Orthorhombic Li4CuNBr2 from first principles

Li4CuNBr2 was derived from Li4CuNCl2 (Immm; itself a constructed crystal) by replacing Cl by Br.

Method
We optimised the atoms and lattice with plane-wave r2SCAN in VASP, keeping the symmetry. We then ran G0W0@r2SCAN (VASP) on the result.

Computing times, on virtual CPUs of a shared Intel Xeon server
Method | k-points | One run
r2SCAN (VASP) | 7×7×7 | not given
MS2 (GPAW) | 7×7×7 | 5.9 min on 6 CPUs
MGGAC (VASP) | 7×7×7 | not given
HSE06 (Quantum ESPRESSO) | 4×4×4 | not given
DD-r2SCANH (VASP) | 4×4×4 | not given
G0W0@r2SCAN (VASP) | 4×4×4 | not given
One run is the wall time to compute the 8-atom cell from scratch, at fixed geometry with those k-points, plus any analysis of its bands, orbitals and charges, which differs between methods. One run of DD-r2SCANH (VASP) leaves out the run for its permittivity.

The G0W0@r2SCAN gap is rough, as its basis and k-mesh aren't fully converged. The formation energy's elemental references include the Br2 molecule. For the thermal conductivity, force constants were fitted to randomly displaced supercells, with k-meshes of their own, for the phonons' Boltzmann equation with three-phonon, four-phonon and isotope scattering. The crystal is perfect, ordered and at its 0 K volume, and conduction and scattering by electrons are left out. With r2SCAN or PBEsol, half of about 90 measured crystals came within a fifth and nine in ten within a factor of 2, not counting the softest and most anharmonic, for which no value is given. Heat that tunnels between modes is added, by Wigner's formula. Where no program gave Born charges under r2SCAN, PBEsol's were used, which in eleven tests changed a value by up to 4%. Where vibrations are sensitive to thermal motion, as here, PBEsol has typically come out a sixth too low. A learned potential lacks long-range dipole forces, and is typically 10 to 25% from DFT.

Structure
data_Li4CuNBr2
_symmetry_space_group_name_H-M 'Immm'
_symmetry_Int_Tables_number 71
_cell_length_a 3.684
_cell_length_b 6.246
_cell_length_c 11.874
_cell_angle_alpha 90
_cell_angle_beta 90
_cell_angle_gamma 90
loop_
_atom_site_label
_atom_site_fract_x
_atom_site_fract_y
_atom_site_fract_z
Li1 0 0.2844 0.3781
N1 0.5 0 0
Br1 0 0.5 0.1793
Cu1 0 0 0

Stability
At 0 K, PBEsol in the program Quantum ESPRESSO finds no imaginary vibration at the zone centre.

Properties
Band gap (eV): r2SCAN gives 1.49, G0W0@r2SCAN gives 2.12
Formation energy (eV/atom): r2SCAN gives −1.114
Volume per atom (Å³): r2SCAN gives 17.08
Mean lattice thermal conductivity at 300 K (W/(m K)): r2SCAN gives 2.90

In r2SCAN the gap is nearly direct; the valence edge is mainly Cu d and N p. The hybrid DD-r2SCANH in the program VASP disagrees on the band gap, giving 3.11 eV.